Relaxed point defects in PS2IZn4 (I-4)

Each is one defect in a periodic cell, named by the atoms that it adds and removes. Nearby atoms may have rearranged, and its site needn't be the most stable one. Unless it was free, the lattice is the bulk crystal's, which may come from another functional.

One I vacancy (I5P6S12Zn24, charge -2, atomic moments summing to 0.5 μB), relaxed in r2SCAN:
47
Lattice="2.8032 -8.4096 -5.6419 2.8032 8.4096 -5.6419 8.4096 -2.8032 5.6419" pbc="T T T"
I 5.624 -2.779 -8.473
Zn 4.579 1.86 -7.174
Zn 4.006 -4.355 -6.868
Zn 7.298 -1.162 -6.818
P 2.896 2.792 -5.753
S 5.628 0.032 -5.663
P 8.398 2.782 -5.658
S 5.592 5.602 -5.657
P 2.797 -8.353 -5.607
S 5.544 -5.597 -5.59
P 2.815 -2.846 -5.606
P 8.415 -2.793 -5.618
S 11.231 -0.027 -5.635
Zn 12.407 -3.915 -4.451
Zn 4.435 -1.656 -4.49
Zn 4.358 3.991 -4.455
Zn 6.797 -3.965 -4.449
Zn 10.041 -1.671 -4.418
Zn 6.868 1.59 -4.414
Zn 3.632 -6.641 -4.157
S 5.447 -8.262 -2.848
I 8.457 -5.593 -2.814
S 5.471 -2.958 -2.796
S 11.356 -2.678 -2.77
I 8.38 -0.051 -2.761
I 2.808 0.002 -2.841
S 5.585 2.796 -2.814
Zn 4.011 -4.517 -1.364
Zn 10.007 -9.675 -1.249
Zn 6.749 -7.241 -1.182
Zn 10.165 -3.986 -1.188
Zn 6.633 -1.685 -1.206
Zn 1.132 -1.564 -1.166
Zn 4.366 1.59 -1.162
Zn 10.117 1.62 -1.206
Zn 6.765 4.051 -1.22
S 8.408 -2.826 -0.029
P 5.567 -0.012 0
S 8.412 2.805 -0.012
Zn 9.72 -1.189 1.107
Zn 7.292 -4.577 1.164
Zn 3.881 -1.054 1.201
Zn 7.166 1.153 1.196
Zn 10.234 -7.338 1.397
S 8.566 -5.705 2.798
I 5.579 -2.827 2.751
S 8.454 -0.024 2.772

I in place of one Zn atom (I7P6S12Zn23, charge -3), loosely relaxed in r2SCAN:
48
Lattice="2.8032 -8.4096 -5.6419 2.8032 8.4096 -5.6419 8.4096 -2.8032 5.6419" pbc="T T T"
I 5.332 -2.756 -9.129
I 5.594 2.728 -8.433
S 8.238 -0.277 -8.232
Zn 3.932 -4.107 -7.065
Zn 4.146 1.078 -6.784
Zn 7.416 -1.6 -6.58
S 6.024 -3.475 -6.196
S 5.518 5.594 -5.683
P 13.792 -2.738 -5.559
P 8.366 2.75 -5.598
S 5.722 -0.057 -5.508
I 5.381 -6.487 -5.351
P 8.922 -2.879 -5.341
Zn 12.039 -3.987 -4.892
Zn 4.694 -2.046 -4.742
Zn 4.254 3.962 -4.53
Zn 10.482 -1.624 -4.338
Zn 6.818 1.62 -4.344
Zn 7.16 -3.885 -4.228
I 2.774 -0.215 -2.903
I 8.324 5.577 -2.884
I 8.388 -0.148 -2.818
S 11.144 2.737 -2.754
S 5.471 2.803 -2.829
I 8.39 -5.786 -2.722
S 5.642 -2.933 -2.711
S 11.332 -2.949 -2.668
Zn 4.48 1.304 -1.355
Zn 6.707 3.986 -1.262
Zn 10.063 -9.612 -1.241
Zn 4.329 -4.128 -1.176
Zn 10.017 1.374 -1.22
Zn 6.587 -7.363 -1.144
Zn 10.004 -4.029 -1.13
Zn 6.764 -1.714 -1.117
Zn 0.96 -1.464 -1.12
S 8.228 2.539 -0.2
P 11.231 -0.191 -0.058
S 8.46 -8.32 0.012
P 11.11 -5.619 0.043
P 5.555 -0.178 0.021
S 8.378 -2.883 0.09
Zn 3.777 -1.084 1.235
Zn 7.096 1.032 1.179
Zn 9.679 -6.808 1.342
Zn 7.107 -4.511 1.28
Zn 9.712 -1.275 1.273
S 8.438 -0.014 2.774

I in place of one Zn atom (I7P6S12Zn23, charge -2, atomic moments summing to 0.5 μB), loosely relaxed in r2SCAN:
48
Lattice="2.8032 -8.4096 -5.6419 2.8032 8.4096 -5.6419 8.4096 -2.8032 5.6419" pbc="T T T"
I 5.448 -2.695 -9
I 5.573 2.723 -8.418
S 8.25 -0.273 -8.247
Zn 3.965 -4.202 -6.993
Zn 4.142 1.1 -6.756
Zn 7.36 -1.613 -6.593
S 6.076 -3.669 -6.092
P 2.83 2.639 -5.664
S 5.558 5.576 -5.659
P 8.353 2.717 -5.573
I 4.995 -6.62 -5.485
S 5.717 -0.094 -5.53
P 8.922 -2.798 -5.357
Zn 4.72 -2.096 -4.768
Zn 12.147 -3.988 -4.636
Zn 4.285 3.953 -4.482
Zn 10.441 -1.531 -4.334
Zn 6.804 1.581 -4.31
Zn 7.247 -3.746 -4.11
I 2.798 -0.255 -2.991
I 8.352 5.547 -2.872
I 8.339 -5.771 -2.758
I 8.396 -0.116 -2.781
S 11.156 2.697 -2.794
S 5.469 2.779 -2.776
S 5.629 -2.883 -2.679
S 11.312 -2.885 -2.686
Zn 10.011 -9.53 -1.35
Zn 4.345 1.302 -1.346
Zn 6.581 -7.365 -1.15
Zn 4.36 -4.156 -1.173
Zn 9.958 -4.034 -1.169
Zn 1.125 -1.596 -1.244
Zn 10.035 1.4 -1.194
Zn 6.702 3.982 -1.204
Zn 6.717 -1.629 -1.09
P 10.908 5.523 -0.264
S 8.306 2.637 -0.136
S 8.504 -8.301 -0.015
P 11.132 -5.598 -0.014
S 8.35 -2.861 0.065
P 5.503 -0.089 0.056
Zn 7.108 1.104 1.144
Zn 7.128 -4.527 1.244
Zn 9.689 -1.277 1.246
Zn 9.735 -6.789 1.313
Zn 3.849 -1.142 1.307
S 8.438 0.028 2.72

Zn in place of one I atom (I5P6S12Zn25, charge -4, atomic moments summing to 0.5 μB), relaxed in r2SCAN:
48
Lattice="2.8032 -8.4096 -5.6419 2.8032 8.4096 -5.6419 8.4096 -2.8032 5.6419" pbc="T T T"
P 5.556 0.062 -11.16
Zn 6.17 1.045 -9.132
I 5.613 -2.889 -8.596
S 8.314 0.065 -8.35
Zn 5.49 3.014 -8.001
Zn 4.223 1.123 -7.255
Zn 7.217 -1.365 -6.865
Zn 4.047 -4.287 -6.798
P 8.449 -2.895 -5.682
S 5.602 -5.565 -5.638
S 5.613 -0.161 -5.625
S 11.207 0.047 -5.56
Zn 4.915 3.554 -5.502
Zn 6.71 1.759 -4.723
Zn 12.38 -4.076 -4.524
Zn 6.824 -3.994 -4.482
Zn 9.987 -1.649 -4.51
Zn 4.379 -1.701 -4.411
S 5.559 2.826 -2.955
S 11.094 -2.959 -2.918
I 8.366 0.014 -2.917
I 8.407 -5.664 -2.811
S 5.673 -2.795 -2.81
I 2.808 0.072 -2.83
Zn 4.348 -4.116 -1.305
Zn 10.134 1.508 -1.291
Zn 6.751 3.955 -1.34
Zn 6.757 -1.519 -1.206
Zn 4.443 1.721 -1.219
Zn 10.019 -9.577 -1.084
Zn 6.761 -7.179 -1.111
Zn 10.029 -4.024 -1.149
Zn 1.221 -1.435 -1.05
P 11.228 -0.189 -0.234
S 8.415 2.719 -0.118
P 5.705 -5.501 0.025
S 8.389 -2.771 0.017
S 2.912 -2.553 0.038
P 5.61 0.089 -0.009
P 11.161 -5.605 0.05
Zn 9.635 -1.071 1.145
Zn 7.235 1.155 1.2
Zn 7.283 -4.459 1.266
Zn 3.961 -0.915 1.259
Zn 10.012 -6.928 1.621
I 5.608 -2.708 2.83
S 8.482 -5.459 2.938
S 8.422 0.021 2.878
